Relaxed surfaces of TeHfTa2O10 (I-4m2)

Miller indices refer to the conventional cell with roughly a = 3.9 Å, c = 25.6 Å. A slab's termination, or an adsorbate's site, needn't be the most stable one. Unless it was free, the lattice is the bulk crystal's, which may come from another functional.

A (001) slab (1 Hf, 10 O, 2 Ta and 1 Te atoms), relaxed in r2SCAN with the first 5 atoms held:
14
Lattice="3.8469 0 0 0 3.8469 0 0 0 26.3868" pbc="T T F"
Ta 1.923 1.923 10.808
O 1.923 1.923 12.704
O 1.923 0 14.548
O 0 1.923 14.628
Te 1.923 1.923 14.588
O 0 0 7.465
Hf 1.923 0 8.123
O 1.923 1.923 8.703
O 1.923 0 10.271
O 0 1.923 10.779
O 1.923 1.923 16.497
Ta 1.923 1.923 18.347
O 1.923 0 18.734
O 0 1.923 18.736

A (101) slab (6 Hf, 60 O, 12 Ta and 6 Te atoms), relaxed in r2SCAN with the first 30 atoms held:
84
Lattice="7.6937 0 0 -1.9234 13.1348 0 0 0 26.4162" pbc="T T F"
O 1.923 8.493 11.305
O 5.77 8.493 11.305
O 1.923 12.329 11.873
O 5.77 12.329 11.873
O 0 3.407 12.497
O 3.847 3.407 12.497
Hf 0 5.582 12.819
Hf 3.847 5.582 12.819
O 1.923 6.167 12.905
O 5.77 6.167 12.905
O 0 7.756 13.141
O 3.847 7.756 13.141
Ta 1.923 8.269 13.217
Ta 5.77 8.269 13.217
O 1.923 10.144 13.494
O 5.77 10.144 13.494
O 0 11.969 13.764
Te 1.923 12.008 13.77
O 3.847 11.969 13.764
Te 5.77 12.008 13.77
O 0 0.737 14.046
O 3.847 0.737 14.046
Ta 0 2.612 14.324
Ta 3.847 2.612 14.324
O 1.923 2.67 14.332
O 5.77 2.67 14.332
O 0 4.715 14.635
O 3.847 4.715 14.635
O 1.923 7.929 15.111
O 5.77 7.929 15.111
O 1.906 9.228 7.431
O 1.944 12.701 8.165
O 5.781 12.861 8.163
O -0.004 4.082 8.686
O 3.86 4.068 8.68
O 5.777 6.687 8.688
O 1.924 6.651 8.769
Hf 0.001 6.015 8.99
Hf 3.852 6.01 8.987
Ta 1.936 8.844 9.123
O -0.065 8.34 9.189
O 3.91 8.281 9.167
Ta 5.762 8.773 9.525
O 5.658 10.608 9.601
O 2.084 10.632 9.817
Te 1.929 12.551 9.98
Te 5.787 12.59 9.961
O -0.003 12.276 10.084
O 3.867 12.751 10.14
O 3.679 1.324 10.244
O 0.189 1.345 10.306
Ta 0.017 3.204 10.416
Ta 3.841 3.192 10.402
O 5.773 3.24 10.546
O 1.931 3.47 10.578
O 3.925 5.45 10.815
O -0.07 5.457 10.819
O 1.924 11.543 15.68
O 5.768 11.918 15.651
O 3.857 2.8 16.344
O -0.01 2.725 16.355
Hf -0.015 4.989 16.728
Hf 3.871 5.014 16.714
O 1.923 5.525 16.814
O 5.78 5.614 16.806
Ta 1.924 7.664 16.898
O 0.051 7.121 17.137
O 3.803 7.14 17.122
O 5.795 9.65 17.062
Ta 5.778 7.711 17.277
Te 5.779 11.506 17.452
O 3.849 0.353 17.612
O 1.914 9.322 17.603
Te 1.927 11.578 17.584
O 0.007 0.238 17.877
O -0.112 11.419 17.966
O 3.981 11.401 17.966
Ta -0.003 2.183 18.168
Ta 3.848 2.237 18.158
O -0.011 4.043 18.491
O 3.866 4.096 18.484
O 1.935 2.073 18.634
O 5.764 2.057 18.64
O 5.763 7.696 19.011

A (103) slab (3 Hf, 30 O, 6 Ta and 3 Te atoms), relaxed in r2SCAN with the first 14 atoms held:
42
Lattice="3.8469 0 0 -1.9234 14.2169 0 0 0 24.7988" pbc="T T F"
O 0 3.148 11.019
O 0 12.619 11.016
Te 1.923 12.655 11.032
O 1.923 8.367 11.232
O 0 0.161 11.797
Hf 0 5.157 11.911
O 1.923 5.697 12.151
Ta 0 1.893 12.566
O 1.923 1.947 12.59
O 0 7.165 12.803
O 1.923 11.911 12.806
Ta 1.923 7.64 13.014
O 0 3.835 13.429
O 1.923 9.372 13.783
O 0 14.124 7.243
O 0 4.866 7.525
Te 0 0.025 7.593
O 1.923 10.208 7.711
O 0 1.823 8.119
O 1.923 7.309 8.208
Hf 0 6.687 8.384
Ta 0 3.593 8.939
O 1.923 3.551 9.105
O 0 8.707 9.198
Ta 1.923 9.336 9.215
O 1.923 13.51 9.309
O 0 5.522 9.933
O 1.923 10.924 10.338
O 0 11.142 14.422
O 0 1.442 14.546
Te 1.923 11.145 14.546
O 1.923 7.002 14.882
O 1.923 12.898 15.25
Hf 0 3.447 15.526
O 1.923 3.926 15.825
Ta 0 0.397 16.144
O 1.923 10.346 16.196
O 0 5.395 16.361
Ta 1.923 5.99 16.432
O 1.923 0.158 16.541
O 0 2.087 16.988
O 1.923 6.936 17.88

A (103) slab (3 Hf, 30 O, 6 Ta and 3 Te atoms), relaxed in r2SCAN with the first 14 atoms held:
42
Lattice="3.8469 0 0 -1.9234 14.2169 0 0 0 24.7988" pbc="T T F"
O 0 3.148 11.019
O 0 12.619 11.016
Te 1.923 12.655 11.032
O 1.923 8.367 11.232
O 0 0.161 11.797
Hf 0 5.157 11.911
O 1.923 5.697 12.151
Ta 0 1.893 12.566
O 1.923 1.947 12.59
O 0 7.165 12.803
O 1.923 11.911 12.806
Ta 1.923 7.64 13.014
O 0 3.835 13.429
O 1.923 9.372 13.783
O 0 14.062 7.15
O 0 4.858 7.526
Te 0 0.028 7.592
O 1.923 10.186 7.718
O 0 1.816 8.067
O 1.923 7.293 8.196
Hf 0 6.692 8.384
Ta 0 3.601 8.943
O 1.923 3.488 9.075
O 0 8.685 9.203
Ta 1.923 9.326 9.23
O 1.923 13.535 9.297
O 0 5.496 9.921
O 1.923 10.941 10.317
O 0 11.143 14.421
O 0 1.443 14.54
Te 1.923 11.139 14.549
O 1.923 6.989 14.877
O 1.923 12.902 15.236
Hf 0 3.447 15.531
O 1.923 3.927 15.817
Ta 0 0.391 16.138
O 1.923 10.365 16.211
O 0 5.39 16.378
Ta 1.923 5.991 16.437
O 1.923 0.155 16.536
O 0 2.083 16.984
O 1.923 6.951 17.874

A (102) slab (6 Hf, 60 O, 12 Ta and 6 Te atoms), relaxed in r2SCAN with the first 32 atoms held:
84
Lattice="3.8469 0 0 0 27.1014 0 0 0 27.1668" pbc="T T F"
Ta 0 1.44 11.507
O 1.923 1.496 11.524
O 1.923 9.014 11.743
O 1.923 15.488 11.654
O 0 3.478 12.11
O 0 10.782 12.267
Te 1.923 10.82 12.278
Hf 1.923 17.596 12.278
O 0 24.41 12.29
O 0 18.163 12.446
O 1.923 12.627 12.813
O 1.923 19.703 12.902
O 1.923 6.594 13.033
Ta 0 20.201 13.05
Ta 1.923 14.445 13.351
O 0 14.501 13.368
O 0 1.392 13.499
O 0 22.019 13.588
O 1.923 16.483 13.955
Hf 0 3.499 14.123
O 1.923 10.313 14.134
Te 0 23.825 14.123
O 1.923 23.787 14.111
O 1.923 4.066 14.29
O 0 5.607 14.747
O 0 25.632 14.657
Ta 1.923 6.104 14.894
O 0 19.599 14.877
Ta 0 0.348 15.196
O 1.923 0.404 15.212
O 1.923 14.396 15.343
O 1.923 7.922 15.432
O 0 22.094 7.595
O 1.923 16.657 7.959
O 0 11.745 8.348
O 0 19.179 8.286
Hf 1.923 18.572 8.55
Te 1.923 11.902 8.658
O 1.923 13.761 8.93
Ta 0 21.253 9.108
O 1.923 20.644 9.154
O 1.923 7.816 9.287
Ta 1.923 15.6 9.54
O 0 15.594 9.721
O 0 2.513 9.869
O 1.923 24.887 10.03
O 1.923 5.055 10.225
O 0 22.92 10.179
O 1.923 17.668 10.261
Hf 0 4.411 10.403
O 1.923 11.485 10.478
Te 0 24.805 10.492
Ta 1.923 7.226 10.935
O 0 26.672 10.904
O 0 6.611 10.989
O 0 20.615 11.234
O 0 9.808 15.845
O 0 22.978 15.84
O 0 2.347 15.862
Te 1.923 9.792 15.958
Hf 1.923 16.451 16.076
O 1.923 11.695 16.348
O 0 17.096 16.258
Ta 0 19.165 16.614
O 1.923 5.68 16.818
O 1.923 18.628 16.853
Ta 1.923 13.465 17.031
O 0 0.159 17.207
O 0 20.808 17.382
O 0 13.332 17.468
O 1.923 22.662 17.6
O 1.923 9.337 17.722
O 1.923 15.311 17.653
Te 0 22.827 17.769
O 0 24.696 17.856
Hf 0 2.225 17.979
O 1.923 2.741 18.247
O 0 4.283 18.48
Ta 1.923 4.872 18.489
Ta 0 26.342 18.897
O 1.923 26.084 19.327
O 0 22.499 19.545
O 0 1.002 19.559
O 1.923 5.979 19.815

A (102) slab (6 Hf, 60 O, 12 Ta and 6 Te atoms), relaxed in r2SCAN with the first 32 atoms held:
84
Lattice="3.8469 0 0 0 27.1014 0 0 0 27.1668" pbc="T T F"
Ta 0 1.44 11.507
O 1.923 1.496 11.524
O 1.923 9.014 11.743
O 1.923 15.488 11.654
O 0 3.478 12.11
O 0 10.782 12.267
Te 1.923 10.82 12.278
Hf 1.923 17.596 12.278
O 0 24.41 12.29
O 0 18.163 12.446
O 1.923 12.627 12.813
O 1.923 19.703 12.902
O 1.923 6.594 13.033
Ta 0 20.201 13.05
Ta 1.923 14.445 13.351
O 0 14.501 13.368
O 0 1.392 13.499
O 0 22.019 13.588
O 1.923 16.483 13.955
Hf 0 3.499 14.123
O 1.923 10.313 14.134
Te 0 23.825 14.123
O 1.923 23.787 14.111
O 1.923 4.066 14.29
O 0 5.607 14.747
O 0 25.632 14.657
Ta 1.923 6.104 14.894
O 0 19.599 14.877
Ta 0 0.348 15.196
O 1.923 0.404 15.212
O 1.923 14.396 15.343
O 1.923 7.922 15.432
O 0 22.053 7.581
O 1.923 16.652 7.962
O 0 11.663 8.253
O 0 19.16 8.281
Hf 1.923 18.584 8.551
Te 1.923 11.908 8.659
O 1.923 13.749 8.86
Ta 0 21.263 9.122
O 1.923 20.631 9.164
O 1.923 7.849 9.295
Ta 1.923 15.611 9.538
O 0 15.517 9.699
O 0 2.515 9.866
O 1.923 24.9 10.028
O 1.923 5.06 10.212
O 0 22.923 10.163
O 1.923 17.636 10.252
Hf 0 4.409 10.402
O 1.923 11.523 10.465
Te 0 24.813 10.49
Ta 1.923 7.215 10.924
O 0 26.68 10.923
O 0 6.601 10.983
O 0 20.589 11.233
O 0 9.813 15.838
O 0 22.977 15.838
O 0 2.347 15.864
Te 1.923 9.789 15.96
Hf 1.923 16.451 16.082
O 1.923 11.697 16.347
O 0 17.095 16.259
Ta 0 19.165 16.614
O 1.923 5.68 16.819
O 1.923 18.625 16.853
Ta 1.923 13.46 17.032
O 0 0.159 17.208
O 0 20.805 17.388
O 0 13.331 17.469
O 1.923 22.66 17.59
O 1.923 9.342 17.726
O 1.923 15.31 17.654
Te 0 22.827 17.766
O 0 24.695 17.859
Hf 0 2.225 17.979
O 1.923 2.74 18.251
O 0 4.283 18.478
Ta 1.923 4.871 18.489
Ta 0 26.342 18.898
O 1.923 26.085 19.329
O 0 22.504 19.546
O 0 1.002 19.56
O 1.923 5.977 19.816

A (100) slab (6 Hf, 60 O, 12 Ta and 6 Te atoms), relaxed in r2SCAN with the first 28 atoms held:
84
Lattice="3.8469 0 0 0 25.9863 0 0 0 24.6172" pbc="T T F"
Te 0 0 11.347
O 0 1.884 11.347
Ta 0 3.78 11.347
O 1.923 3.838 11.347
O 0 5.905 11.347
O 1.923 9.155 11.347
O 1.923 13.033 11.347
O 1.923 17.292 11.347
Hf 1.923 19.49 11.347
O 0 20.081 11.347
O 1.923 21.688 11.347
Ta 0 22.207 11.347
O 0 24.102 11.347
O 1.923 25.946 11.347
O 0 0.04 13.27
O 0 4.299 13.27
Hf 0 6.497 13.27
O 1.923 7.088 13.27
O 0 8.694 13.27
Ta 1.923 9.213 13.27
O 1.923 11.109 13.27
O 0 12.953 13.27
Te 1.923 12.993 13.27
O 1.923 14.877 13.27
O 0 16.832 13.27
Ta 1.923 16.773 13.27
O 1.923 18.898 13.27
O 0 22.148 13.27
O 1.923 3.868 7.022
O 0 19.893 6.999
O 0 23.767 6.98
O 1.923 21.57 7.191
O 1.923 25.887 7.178
O 1.923 9.237 7.424
Hf 1.923 19.265 7.439
Te 0 0.092 7.549
Ta 0 3.992 7.502
O 0 5.841 7.462
O 1.923 17.333 7.463
Ta 0 22.049 7.501
O 0 1.958 7.563
O 1.923 13.016 7.612
Ta 1.923 9.224 9.179
Ta 1.923 16.775 9.337
O 1.923 19.129 9.342
O 0 22.13 9.297
O 0 4.188 9.372
Hf 0 6.553 9.364
O 1.923 7.057 9.375
O 0 8.658 9.369
Te 1.923 13.001 9.43
O 0 17.023 9.433
O 0 25.827 9.408
O 1.923 11.102 9.516
O 1.923 14.946 9.502
O 0 13.056 9.586
O 1.923 0.063 15.031
O 0 1.953 15.115
O 0 24.095 15.101
Te 0 0.008 15.187
O 1.923 4.029 15.184
O 1.923 12.834 15.209
O 1.923 17.182 15.246
O 0 20.05 15.243
O 1.923 21.651 15.248
Ta 0 3.782 15.28
O 0 6.136 15.275
O 1.923 9.137 15.321
Hf 1.923 19.546 15.253
Ta 0 22.218 15.438
O 0 0.023 17.006
Ta 1.923 9.055 17.116
Te 1.923 13.086 17.068
O 1.923 14.951 17.054
Ta 1.923 16.985 17.115
O 0 4.34 17.154
Hf 0 6.272 17.178
O 1.923 18.834 17.155
O 0 22.23 17.193
O 0 8.577 17.426
O 0 12.894 17.439
O 1.923 6.899 17.618
O 1.923 10.774 17.637
O 0 16.861 17.595
